Relaxed point defects in PbZn7Mg24O32 (Pm-3m)

Each is one defect in a periodic cell, named by the atoms that it adds and removes. Nearby atoms may have rearranged, and its site needn't be the most stable one. Unless it was free, the lattice is the bulk crystal's, which may come from another functional.

One interstitial Mg atom (Mg49O64Pb2Zn14, charge +2), loosely relaxed in r2SCAN:
129
Lattice="8.5446 8.5446 0 8.5446 0 -8.5446 0 8.5446 -8.5446" pbc="T T T"
O 10.732 10.656 -14.977
O 14.973 14.98 -14.969
Mg 8.546 6.362 -14.883
O 12.806 12.882 -14.932
Mg 14.961 12.871 -14.947
Mg 10.682 8.514 -14.755
O 8.557 8.559 -14.741
Mg 12.814 10.911 -14.726
O 6.369 8.562 -12.861
Zn 12.81 12.774 -12.86
O 12.807 14.939 -12.928
Mg 14.953 14.968 -12.869
Zn 8.533 4.286 -12.803
O 8.51 6.38 -12.794
Mg 10.67 6.398 -12.768
Zn 8.531 8.56 -12.801
O 8.549 10.735 -12.81
Mg 10.661 10.688 -12.763
O 12.807 10.703 -12.755
Mg 14.961 10.688 -12.764
O 10.711 12.817 -12.818
O 14.904 12.832 -12.804
Zn 12.812 8.536 -12.719
O 10.694 8.554 -12.75
Mg 12.772 14.58 -11.054
O 8.495 8.542 -10.854
Mg 6.395 8.632 -10.852
O 4.281 8.719 -10.918
Mg 8.546 2.205 -10.726
O 8.51 4.295 -10.711
Mg 10.669 4.32 -10.692
O 6.264 6.435 -10.657
Mg 8.525 6.365 -10.723
O 10.651 6.431 -10.658
Mg 12.812 6.417 -10.673
Mg 10.694 8.549 -10.691
Mg 14.933 8.545 -10.695
O 12.811 8.551 -10.665
O 6.416 10.716 -10.671
O 10.647 10.669 -10.653
Mg 12.811 10.658 -10.66
O 14.972 10.666 -10.655
Mg 8.533 10.758 -10.724
O 12.809 12.707 -10.697
O 8.553 12.832 -10.713
Mg 10.651 12.767 -10.668
Mg 14.953 12.767 -10.667
Mg 8.558 14.906 -10.729
O 10.775 14.932 -10.702
Zn 4.417 7.642 -9.45
Mg 10.681 2.335 -8.577
Zn 12.812 4.371 -8.554
O 2.61 8.442 -8.649
Mg 6.363 10.844 -8.555
O 8.58 14.788 -8.554
Mg 6.381 2.164 -8.528
O 8.56 2.349 -8.532
O 6.368 4.229 -8.529
Zn 8.532 4.288 -8.53
O 10.695 4.341 -8.535
Mg 6.396 6.239 -8.458
O 8.494 6.234 -8.548
Mg 10.694 6.399 -8.541
O 12.81 6.425 -8.54
Mg 14.932 6.395 -8.546
Pb 0.139 8.568 -8.532
O 5.925 8.563 -8.528
Pb 8.408 8.564 -8.52
O 10.75 8.555 -8.537
Zn 12.81 8.554 -8.536
O 14.867 8.55 -8.538
Mg 10.696 10.717 -8.524
O 12.81 10.676 -8.53
O 4.249 10.904 -8.549
O 8.517 10.891 -8.524
Zn 12.81 12.717 -8.512
Zn 8.546 12.839 -8.528
O 10.711 12.792 -8.531
O 6.376 12.872 -8.536
Mg 10.733 14.837 -8.503
O 4.284 6.173 -8.372
Mg 4.191 9.186 -7.903
Mg 6.38 0.019 -6.382
O 6.418 2.14 -6.406
Mg 4.26 2.153 -6.393
Mg 2.136 4.265 -6.372
O 4.266 4.254 -6.359
Mg 6.393 4.256 -6.365
O 8.549 4.282 -6.354
Mg 10.661 4.327 -6.403
O 2.119 6.422 -6.37
O 6.416 6.418 -6.374
O 10.647 6.437 -6.421
Mg 12.812 6.431 -6.432
Mg 10.695 8.566 -6.373
O 12.809 8.56 -6.415
O 6.346 10.692 -6.4
O 10.654 10.686 -6.404
O 8.528 12.83 -6.352
Mg 8.542 2.206 -6.342
Mg 4.266 6.365 -6.308
Mg 8.533 6.368 -6.333
Mg 8.53 10.755 -6.334
O 4.251 8.539 -6.185
Mg 6.365 8.535 -6.247
O 8.515 8.567 -6.2
Zn 12.81 8.578 -4.374
Mg 2.135 2.174 -4.281
O 4.265 2.187 -4.291
Mg 6.393 2.181 -4.291
O 2.127 4.292 -4.254
Zn 4.263 4.285 -4.261
O 6.399 4.289 -4.257
Zn 8.538 4.284 -4.262
O 8.553 6.377 -4.258
Mg 10.651 6.423 -4.323
Zn 8.546 8.563 -4.252
O 10.711 8.56 -4.299
O 8.528 10.739 -4.259
O 4.264 6.397 -4.232
Mg 6.406 6.403 -4.231
O 6.375 8.555 -4.219
O 8.581 8.536 -2.303
Mg 10.73 8.588 -2.253
Mg 4.265 2.238 -2.181
O 2.121 2.176 -2.125
O 4.264 4.314 -2.148
Mg 6.405 4.315 -2.143
O 6.422 6.428 -2.118

One interstitial Zn atom (Mg48O64Pb2Zn15, charge +2), loosely relaxed in r2SCAN:
129
Lattice="8.5446 8.5446 0 8.5446 0 -8.5446 0 8.5446 -8.5446" pbc="T T T"
O 10.803 10.601 -15.027
Mg 14.98 12.878 -14.952
O 14.973 14.974 -14.963
O 12.81 12.916 -14.926
Mg 10.587 8.412 -14.666
O 8.554 8.549 -14.737
Mg 12.927 11.02 -14.618
O 6.373 8.552 -12.856
O 12.815 14.945 -12.853
Zn 8.536 4.279 -12.812
O 8.532 6.372 -12.806
Mg 10.684 6.367 -12.762
Zn 8.51 8.55 -12.792
O 8.569 10.723 -12.828
Mg 14.979 10.683 -12.757
O 10.712 12.798 -12.837
O 14.916 12.827 -12.809
Zn 12.811 12.869 -12.766
Mg 14.954 14.955 -12.84
O 10.708 8.545 -12.729
Zn 12.819 8.525 -12.719
Mg 10.678 10.685 -12.744
O 12.813 10.71 -12.721
O 4.288 8.588 -10.875
O 8.515 8.55 -10.862
Mg 12.801 14.781 -10.852
Mg 6.409 8.586 -10.837
O 8.532 4.285 -10.72
Mg 10.684 4.328 -10.726
O 6.365 6.433 -10.66
Mg 8.532 6.364 -10.728
O 10.664 6.425 -10.664
Mg 10.717 8.547 -10.687
O 12.823 8.547 -10.677
O 6.41 10.684 -10.695
Mg 8.534 10.747 -10.725
O 10.661 10.677 -10.652
Mg 12.818 10.679 -10.652
O 14.973 10.673 -10.66
O 8.546 12.817 -10.726
Mg 10.665 12.79 -10.68
O 12.816 12.781 -10.691
Mg 14.954 12.796 -10.68
O 10.711 14.928 -10.707
Zn 4.45 7.988 -9.104
Mg 10.591 2.42 -8.682
O 2.495 8.406 -8.689
O 4.241 10.883 -8.664
Zn 12.819 4.371 -8.565
O 8.554 14.769 -8.554
Mg 6.372 2.172 -8.537
O 8.558 2.354 -8.543
O 6.374 4.236 -8.539
Zn 8.512 4.297 -8.541
O 10.709 4.359 -8.544
O 4.289 6.216 -8.505
O 8.514 6.227 -8.54
Mg 6.408 6.257 -8.505
Mg 10.719 6.402 -8.544
O 12.823 6.415 -8.544
O 14.848 8.549 -8.542
Pb 0.083 8.553 -8.54
O 6.104 8.624 -8.462
Pb 8.49 8.564 -8.531
O 10.833 8.553 -8.538
Zn 12.833 8.553 -8.538
Mg 10.709 10.722 -8.531
O 12.82 10.694 -8.537
Mg 6.332 10.775 -8.55
O 8.508 10.878 -8.527
Zn 12.813 12.737 -8.527
O 6.359 12.844 -8.541
Zn 8.532 12.816 -8.55
O 10.71 12.795 -8.539
Mg 10.724 14.83 -8.545
Zn 3.686 9.46 -7.623
Mg 6.374 0.008 -6.375
Mg 4.266 2.146 -6.4
O 6.424 2.133 -6.413
Mg 8.53 2.194 -6.351
O 4.264 4.254 -6.384
Mg 6.397 4.254 -6.384
O 8.57 4.261 -6.367
Mg 10.677 4.35 -6.405
Mg 4.271 6.337 -6.355
O 2.112 6.399 -6.388
O 6.411 6.393 -6.406
O 10.661 6.44 -6.414
Mg 12.82 6.439 -6.411
Mg 10.71 8.561 -6.367
O 12.821 8.554 -6.396
O 6.349 10.716 -6.374
O 10.661 10.68 -6.411
O 8.53 12.82 -6.36
Mg 10.674 12.801 -6.39
Mg 8.533 6.365 -6.343
Mg 6.334 8.538 -6.315
Mg 8.525 10.743 -6.347
Mg 8.535 14.879 -6.348
O 4.246 8.419 -6.204
O 8.507 8.564 -6.212
Zn 12.812 8.563 -4.354
O 4.265 2.163 -4.293
Mg 6.397 2.162 -4.292
O 2.136 4.276 -4.271
Zn 4.273 4.273 -4.273
O 6.4 4.27 -4.275
Zn 8.54 4.274 -4.272
Mg 6.399 6.393 -4.261
O 8.546 6.365 -4.273
Mg 10.665 6.411 -4.299
Zn 8.531 8.542 -4.272
O 10.71 8.552 -4.296
O 8.53 10.73 -4.27
Mg 10.674 10.702 -4.29
O 4.264 6.379 -4.246
O 6.361 8.549 -4.247
O 8.557 8.538 -2.319
Mg 10.722 8.546 -2.261
Mg 4.27 2.19 -2.209
O 4.264 4.298 -2.164
Mg 6.399 4.286 -2.152
Mg 8.547 6.346 -2.2
Mg 6.375 8.538 -2.168
Mg 8.534 10.742 -2.211
O 2.113 2.159 -2.149
Mg 4.28 6.408 -2.138
O 6.42 6.416 -2.131
Mg 6.375 6.379 -0.009

One interstitial Zn atom (Mg48O64Pb2Zn15, charge +1, atomic moments summing to 0.8 μB), loosely relaxed in r2SCAN:
129
Lattice="8.5446 8.5446 0 8.5446 0 -8.5446 0 8.5446 -8.5446" pbc="T T T"
O 10.759 10.641 -14.993
Mg 14.982 12.874 -14.954
O 14.976 14.973 -14.961
O 12.815 12.913 -14.915
Mg 10.595 8.396 -14.657
O 8.563 8.537 -14.725
Mg 12.931 10.997 -14.64
O 6.38 8.55 -12.851
O 12.818 14.939 -12.851
Zn 8.536 4.277 -12.814
O 8.535 6.368 -12.805
Mg 10.686 6.362 -12.761
Zn 8.512 8.549 -12.785
O 8.562 10.723 -12.824
Mg 10.676 10.685 -12.755
Mg 14.982 10.681 -12.761
O 10.705 12.801 -12.835
O 14.925 12.825 -12.811
Zn 12.812 12.867 -12.768
Mg 14.957 14.953 -12.835
O 10.69 8.542 -12.717
Zn 12.822 8.524 -12.711
O 12.817 10.72 -12.724
O 8.507 8.548 -10.859
O 4.29 8.56 -10.877
Mg 6.409 8.577 -10.816
Mg 12.802 14.802 -10.833
O 8.535 4.285 -10.725
Mg 10.685 4.329 -10.728
O 6.374 6.416 -10.676
Mg 8.529 6.364 -10.727
O 10.663 6.427 -10.663
Mg 10.72 8.547 -10.684
O 12.824 8.548 -10.69
O 6.408 10.686 -10.701
Mg 8.528 10.744 -10.722
O 10.662 10.678 -10.653
Mg 12.821 10.682 -10.656
O 14.975 10.674 -10.66
O 8.544 12.816 -10.728
Mg 10.666 12.793 -10.685
O 12.818 12.784 -10.696
Mg 14.957 12.801 -10.682
Mg 8.551 14.892 -10.744
O 10.706 14.912 -10.723
Zn 4.457 8.041 -9.052
Mg 10.598 2.432 -8.693
O 2.368 8.378 -8.712
O 4.233 10.948 -8.683
O 8.566 2.37 -8.551
Zn 12.822 4.379 -8.567
Mg 6.312 10.758 -8.55
Zn 8.528 12.82 -8.552
O 8.56 14.772 -8.555
Mg 10.721 14.836 -8.553
Mg 6.376 2.175 -8.539
O 6.378 4.239 -8.541
Zn 8.512 4.306 -8.542
O 10.692 4.374 -8.548
O 4.291 6.214 -8.532
O 8.505 6.229 -8.544
Mg 6.408 6.274 -8.515
Mg 10.721 6.406 -8.544
O 12.823 6.401 -8.542
O 14.788 8.544 -8.541
Pb 0.055 8.562 -8.535
O 6.234 8.576 -8.516
Pb 8.534 8.562 -8.526
O 10.89 8.558 -8.537
Zn 12.834 8.556 -8.535
Mg 10.713 10.726 -8.533
O 12.823 10.713 -8.537
O 8.503 10.883 -8.531
Zn 12.816 12.748 -8.532
O 6.378 12.848 -8.541
O 10.705 12.794 -8.541
Zn 3.619 9.453 -7.634
Mg 6.376 0.006 -6.371
Mg 4.269 2.146 -6.4
O 6.429 2.131 -6.415
Mg 8.544 2.195 -6.352
O 4.267 4.253 -6.383
Mg 6.401 4.259 -6.388
O 8.563 4.267 -6.365
Mg 10.675 4.336 -6.405
Mg 4.27 6.346 -6.36
O 2.112 6.381 -6.38
O 6.41 6.39 -6.406
O 10.662 6.438 -6.414
Mg 12.822 6.435 -6.408
Mg 10.715 8.558 -6.364
O 12.823 8.553 -6.377
O 6.369 10.721 -6.37
O 10.663 10.678 -6.412
O 8.533 12.821 -6.362
Mg 10.674 12.801 -6.392
Mg 8.528 6.368 -6.345
Mg 6.312 8.541 -6.332
Mg 8.521 10.741 -6.349
Mg 8.54 14.881 -6.349
O 8.5 8.562 -6.204
O 4.234 8.403 -6.141
O 4.267 2.163 -4.293
Mg 6.401 2.158 -4.287
O 2.132 4.271 -4.274
Zn 4.275 4.272 -4.273
O 6.406 4.267 -4.279
Zn 8.54 4.273 -4.272
Mg 6.398 6.395 -4.264
O 8.544 6.362 -4.275
Mg 10.665 6.406 -4.297
Zn 8.527 8.539 -4.269
O 10.707 8.55 -4.297
Zn 12.816 8.559 -4.342
O 8.534 10.729 -4.27
Mg 10.674 10.698 -4.288
O 4.265 6.362 -4.237
O 6.376 8.55 -4.242
O 8.562 8.533 -2.32
Mg 10.72 8.537 -2.254
O 2.111 2.165 -2.164
Mg 4.267 2.185 -2.199
O 4.264 4.308 -2.183
Mg 6.398 4.283 -2.151
Mg 6.377 8.538 -2.166
Mg 8.539 10.741 -2.21
Mg 4.281 6.407 -2.138
O 6.421 6.416 -2.131
Mg 6.377 6.38 -0.009

One interstitial Pb atom (Mg48O64Pb3Zn14, charge +4), loosely relaxed in r2SCAN:
129
Lattice="8.5446 8.5446 0 8.5446 0 -8.5446 0 8.5446 -8.5446" pbc="T T T"
O 12.813 12.812 -15.223
O 10.677 10.676 -14.956
O 14.952 14.951 -15.044
O 8.523 8.524 -14.787
Mg 6.668 6.666 -13.138
Pb 12.575 12.573 -13.055
O 8.591 6.403 -12.844
O 10.663 8.5 -12.822
O 6.403 8.589 -12.843
Zn 8.571 8.57 -12.824
O 12.812 10.402 -12.823
Mg 10.554 10.553 -12.826
O 8.5 10.663 -12.821
O 10.405 12.811 -12.822
O 15.113 12.853 -12.791
O 12.855 15.108 -12.786
Zn 13.983 13.977 -11.644
Mg 8.578 6.32 -10.77
Mg 10.736 8.507 -10.76
Mg 6.322 8.58 -10.769
Mg 8.509 10.735 -10.759
O 8.594 4.246 -10.69
O 10.659 6.395 -10.695
O 8.546 8.545 -10.736
O 12.785 8.499 -10.693
O 4.247 8.594 -10.689
O 14.952 10.594 -10.685
O 6.396 10.66 -10.696
O 10.671 10.669 -10.706
O 8.499 12.784 -10.693
O 10.59 14.952 -10.684
O 6.514 6.515 -10.569
Mg 12.805 10.585 -10.649
Mg 10.585 12.803 -10.649
O 12.843 12.846 -10.516
Mg 6.679 3.951 -10.413
Mg 3.947 6.678 -10.412
O 8.524 2.305 -8.571
O 10.665 4.268 -8.589
Mg 10.737 6.33 -8.583
O 12.785 6.395 -8.59
O 2.303 8.525 -8.571
Pb 8.521 8.524 -8.567
O 10.698 8.526 -8.564
Zn 12.784 8.516 -8.573
O 14.747 8.53 -8.558
O 4.268 10.664 -8.589
Mg 6.332 10.736 -8.584
O 8.526 10.694 -8.564
Mg 10.729 10.729 -8.554
O 12.786 10.667 -8.555
O 6.396 12.784 -8.591
Zn 8.516 12.781 -8.573
O 10.666 12.786 -8.555
O 8.53 14.745 -8.56
O 6.403 4.245 -8.497
Zn 4.25 4.251 -8.495
Zn 8.575 4.268 -8.514
Mg 6.32 6.319 -8.508
O 4.246 6.403 -8.496
O 8.548 6.352 -8.544
O 6.35 8.547 -8.544
Zn 4.265 8.574 -8.514
Mg 14.873 10.64 -8.49
Mg 10.642 14.873 -8.492
Mg 10.556 4.261 -6.534
Mg 12.804 6.438 -6.503
Mg 4.261 10.555 -6.535
Mg 6.44 12.803 -6.504
O 6.38 2.121 -6.423
Mg 8.508 2.162 -6.382
O 4.251 4.25 -6.423
Mg 6.378 4.249 -6.408
O 8.502 4.267 -6.425
Mg 8.509 6.331 -6.353
O 2.121 6.381 -6.423
Mg 4.25 6.377 -6.407
O 6.396 6.395 -6.43
O 10.671 6.381 -6.42
Mg 2.162 8.508 -6.382
O 4.267 8.501 -6.426
Mg 6.33 8.508 -6.352
O 8.527 8.526 -6.399
Mg 10.728 8.534 -6.361
O 12.785 8.534 -6.422
Mg 14.873 8.596 -6.447
O 6.381 10.669 -6.42
Mg 8.534 10.728 -6.362
O 10.652 10.651 -6.437
Mg 12.781 10.672 -6.417
O 8.535 12.785 -6.424
Mg 10.672 12.781 -6.417
Mg 8.597 14.873 -6.447
Zn 4.251 0.046 -4.295
O 4.25 2.124 -4.296
Mg 6.376 2.135 -4.296
O 2.125 4.25 -4.296
Zn 4.249 4.248 -4.297
Zn 0.048 4.25 -4.296
O 6.37 4.254 -4.292
Zn 8.418 4.26 -4.285
Mg 2.136 6.376 -4.296
O 4.254 6.369 -4.291
Mg 6.382 6.382 -4.287
O 8.499 6.397 -4.306
Mg 10.584 6.439 -4.287
Zn 4.26 8.416 -4.285
O 6.398 8.499 -4.305
Zn 8.517 8.516 -4.313
O 10.666 8.533 -4.305
Mg 6.44 10.584 -4.288
O 8.534 10.665 -4.305
Mg 10.673 10.672 -4.309
O 8.532 8.531 -2.35
O 2.125 2.123 -2.166
Mg 4.251 2.138 -2.17
Mg 2.138 4.25 -2.17
O 4.254 4.254 -2.18
Mg 6.381 4.259 -2.164
Mg 8.494 6.348 -2.198
Mg 4.258 6.381 -2.163
O 6.389 6.39 -2.156
Mg 6.349 8.496 -2.197
Mg 10.643 8.599 -2.218
Mg 8.601 10.641 -2.219
Zn 4.261 4.26 -0.127
Mg 2.164 2.164 -0.037
Mg 6.349 6.348 -0.049
Pb 8.527 8.528 -0.02

One interstitial Pb atom (Mg48O64Pb3Zn14, charge +2), loosely relaxed in r2SCAN:
129
Lattice="8.5446 8.5446 0 8.5446 0 -8.5446 0 8.5446 -8.5446" pbc="T T T"
O 12.823 12.821 -15.23
O 14.96 14.96 -15.03
O 10.683 10.683 -14.948
O 8.523 8.524 -14.775
Mg 6.686 6.687 -13.118
Pb 12.553 12.554 -13.073
O 8.594 6.366 -12.857
O 6.366 8.594 -12.857
O 10.691 8.495 -12.836
Zn 8.582 8.581 -12.831
O 12.831 10.399 -12.81
Mg 10.541 10.543 -12.813
O 8.494 10.69 -12.836
O 10.398 12.827 -12.811
O 15.105 12.823 -12.812
O 12.827 15.103 -12.808
Zn 13.948 13.943 -11.706
O 8.537 8.536 -10.899
O 8.59 4.232 -10.724
Mg 8.579 6.341 -10.747
O 10.667 6.39 -10.698
Mg 10.724 8.506 -10.739
O 12.802 8.496 -10.716
O 4.233 8.589 -10.724
Mg 6.342 8.579 -10.747
O 14.962 10.605 -10.671
O 6.39 10.666 -10.698
Mg 8.506 10.723 -10.738
O 10.671 10.671 -10.715
O 8.496 12.801 -10.716
O 10.604 14.96 -10.673
O 6.48 6.479 -10.612
Mg 12.803 10.589 -10.649
Mg 10.589 12.803 -10.647
O 12.836 12.837 -10.531
Mg 6.677 3.979 -10.408
Mg 3.979 6.673 -10.412
O 8.526 2.315 -8.565
O 10.691 4.253 -8.595
O 8.533 6.188 -8.556
Mg 10.724 6.349 -8.582
O 12.8 6.372 -8.591
O 2.314 8.526 -8.565
O 6.188 8.532 -8.556
Pb 8.52 8.517 -8.57
O 10.845 8.53 -8.563
Zn 12.788 8.515 -8.573
O 14.741 8.533 -8.554
O 4.254 10.69 -8.595
Mg 6.35 10.722 -8.582
Mg 10.709 10.709 -8.553
O 12.797 10.694 -8.553
O 8.531 10.843 -8.563
O 6.373 12.8 -8.592
Zn 8.516 12.788 -8.573
O 10.694 12.797 -8.553
O 8.534 14.741 -8.554
Zn 4.25 4.249 -8.493
O 6.366 4.232 -8.496
Zn 8.581 4.257 -8.508
Mg 6.343 6.342 -8.511
O 4.233 6.366 -8.497
Zn 4.257 8.579 -8.51
Mg 14.864 10.657 -8.493
Mg 10.658 14.864 -8.493
Mg 10.546 4.278 -6.545
Mg 12.802 6.441 -6.497
Mg 4.278 10.547 -6.545
Mg 6.442 12.801 -6.497
O 6.385 2.119 -6.425
Mg 8.506 2.175 -6.37
O 4.25 4.249 -6.403
Mg 6.372 4.253 -6.411
O 8.495 4.254 -6.399
O 2.12 6.386 -6.426
Mg 4.254 6.372 -6.41
O 6.391 6.39 -6.423
Mg 8.507 6.35 -6.366
O 10.668 6.378 -6.422
Mg 2.175 8.507 -6.37
O 4.254 8.496 -6.399
Mg 6.351 8.507 -6.366
Mg 10.709 8.537 -6.38
O 12.796 8.538 -6.397
Mg 14.863 8.598 -6.434
O 6.379 10.667 -6.423
Mg 8.537 10.708 -6.38
O 10.66 10.66 -6.43
Mg 12.779 10.674 -6.416
O 8.54 12.796 -6.398
Mg 10.675 12.779 -6.416
Mg 8.598 14.863 -6.434
O 8.529 8.528 -6.245
Zn 4.249 0.051 -4.296
O 4.25 2.141 -4.295
Mg 6.372 2.134 -4.291
Zn 0.053 4.248 -4.296
O 2.143 4.249 -4.295
Zn 4.25 4.249 -4.294
O 6.362 4.254 -4.291
Zn 8.415 4.264 -4.281
Mg 2.135 6.372 -4.291
O 4.254 6.362 -4.291
Mg 6.384 6.384 -4.289
O 8.497 6.374 -4.288
Mg 10.59 6.441 -4.288
Zn 4.264 8.415 -4.281
O 6.375 8.496 -4.288
Zn 8.516 8.516 -4.301
O 10.693 8.537 -4.293
Mg 6.441 10.591 -4.289
O 8.538 10.691 -4.293
Mg 10.674 10.673 -4.31
O 8.536 8.534 -2.349
O 2.12 2.119 -2.159
Mg 4.253 2.133 -2.172
Mg 2.134 4.253 -2.172
O 4.254 4.253 -2.183
Mg 6.383 4.256 -2.161
Mg 8.499 6.341 -2.203
Mg 4.256 6.383 -2.161
O 6.393 6.393 -2.151
Mg 6.342 8.499 -2.204
Mg 10.658 8.595 -2.225
Mg 8.597 10.657 -2.225
Zn 4.264 4.264 -0.127
Mg 2.174 2.174 -0.038
Mg 6.342 6.341 -0.045
Pb 8.529 8.53 -0.015

One interstitial Pb atom (Mg48O64Pb3Zn14, charge +1, atomic moments summing to 0.8 μB), loosely relaxed in r2SCAN:
129
Lattice="8.5446 8.5446 0 8.5446 0 -8.5446 0 8.5446 -8.5446" pbc="T T T"
O 12.993 12.991 -15.301
O 10.605 10.605 -15.03
O 15.002 15.001 -15.006
O 8.528 8.528 -14.771
Pb 12.361 12.365 -13.282
Mg 6.633 6.631 -13.024
O 15.152 12.783 -12.862
O 12.782 15.149 -12.861
O 8.594 6.372 -12.846
O 10.695 8.493 -12.828
O 6.372 8.592 -12.846
Zn 8.555 8.554 -12.831
Mg 10.502 10.502 -12.803
O 8.493 10.694 -12.829
O 12.982 10.338 -12.643
O 10.338 12.982 -12.641
Zn 13.726 13.724 -11.904
O 8.502 8.501 -10.895
Mg 8.564 6.333 -10.756
Mg 6.333 8.562 -10.758
O 8.596 4.244 -10.721
O 6.356 6.352 -10.73
O 10.662 6.393 -10.696
Mg 10.736 8.506 -10.727
O 12.805 8.481 -10.685
O 4.244 8.594 -10.72
O 10.644 10.643 -10.705
O 6.394 10.661 -10.696
Mg 8.507 10.736 -10.728
O 8.481 12.804 -10.684
Mg 12.819 10.616 -10.632
O 15 10.634 -10.635
Mg 10.615 12.818 -10.631
O 10.632 15 -10.633
Mg 4.069 6.635 -10.451
O 12.774 12.778 -10.479
Mg 6.64 4.072 -10.449
O 8.529 2.322 -8.563
O 10.697 4.261 -8.598
O 8.501 6.192 -8.587
Mg 10.738 6.362 -8.584
O 12.803 6.406 -8.612
O 2.322 8.53 -8.563
O 6.193 8.5 -8.587
Pb 8.526 8.519 -8.566
O 10.842 8.535 -8.554
Zn 12.801 8.522 -8.568
O 4.261 10.696 -8.598
Mg 6.361 10.738 -8.584
O 8.536 10.841 -8.554
O 6.407 12.803 -8.612
Zn 8.522 12.8 -8.568
Zn 4.247 4.246 -8.481
O 6.37 4.242 -8.492
Zn 8.558 4.259 -8.532
Mg 6.334 6.332 -8.525
O 4.244 6.37 -8.493
O 14.759 8.542 -8.549
Zn 4.26 8.556 -8.533
Mg 10.714 10.712 -8.548
O 12.802 10.688 -8.533
Mg 14.88 10.674 -8.509
O 10.688 12.8 -8.532
O 8.542 14.759 -8.549
Mg 10.675 14.879 -8.509
Mg 10.502 4.284 -6.591
Mg 4.284 10.502 -6.59
Mg 12.821 6.456 -6.478
Mg 6.457 12.82 -6.478
O 6.393 2.122 -6.42
Mg 8.5 2.161 -6.382
O 4.255 4.254 -6.394
Mg 6.378 4.256 -6.407
O 8.494 4.26 -6.393
O 2.123 6.393 -6.421
Mg 4.257 6.377 -6.407
O 6.394 6.393 -6.426
Mg 8.507 6.361 -6.353
O 10.645 6.382 -6.445
Mg 2.162 8.501 -6.381
O 4.261 8.494 -6.393
Mg 6.361 8.506 -6.352
Mg 10.714 8.54 -6.376
O 12.801 8.555 -6.4
Mg 14.881 8.578 -6.417
O 6.383 10.644 -6.446
Mg 8.541 10.713 -6.376
O 10.667 10.666 -6.422
Mg 12.79 10.671 -6.416
O 8.556 12.801 -6.402
Mg 10.672 12.789 -6.416
Mg 8.579 14.881 -6.416
O 8.534 8.534 -6.246
Zn 4.248 0.058 -4.298
O 4.256 2.147 -4.289
Mg 6.378 2.135 -4.287
Zn 0.061 4.247 -4.299
O 2.149 4.255 -4.29
Zn 4.255 4.253 -4.29
O 6.364 4.259 -4.286
Zn 8.414 4.277 -4.266
Mg 2.137 6.377 -4.287
O 4.26 6.363 -4.286
Mg 6.396 6.396 -4.28
O 8.482 6.405 -4.286
Mg 10.615 6.453 -4.269
Zn 4.277 8.414 -4.266
O 6.404 8.483 -4.285
Zn 8.522 8.522 -4.289
O 10.69 8.553 -4.29
Mg 6.453 10.616 -4.27
O 8.554 10.689 -4.289
Mg 10.673 10.672 -4.301
O 8.542 8.542 -2.332
O 2.124 2.123 -2.154
Mg 4.258 2.136 -2.168
Mg 2.138 4.256 -2.168
O 4.26 4.259 -2.183
Mg 6.396 4.265 -2.151
Mg 8.513 6.342 -2.203
Mg 4.265 6.396 -2.151
Mg 6.342 8.514 -2.202
Mg 10.675 8.578 -2.211
Mg 8.579 10.675 -2.21
O 6.398 6.398 -2.149
Zn 4.28 4.279 -0.133
Mg 2.162 2.163 -0.047
Mg 6.343 6.343 -0.034
Pb 8.53 8.535 -0.013
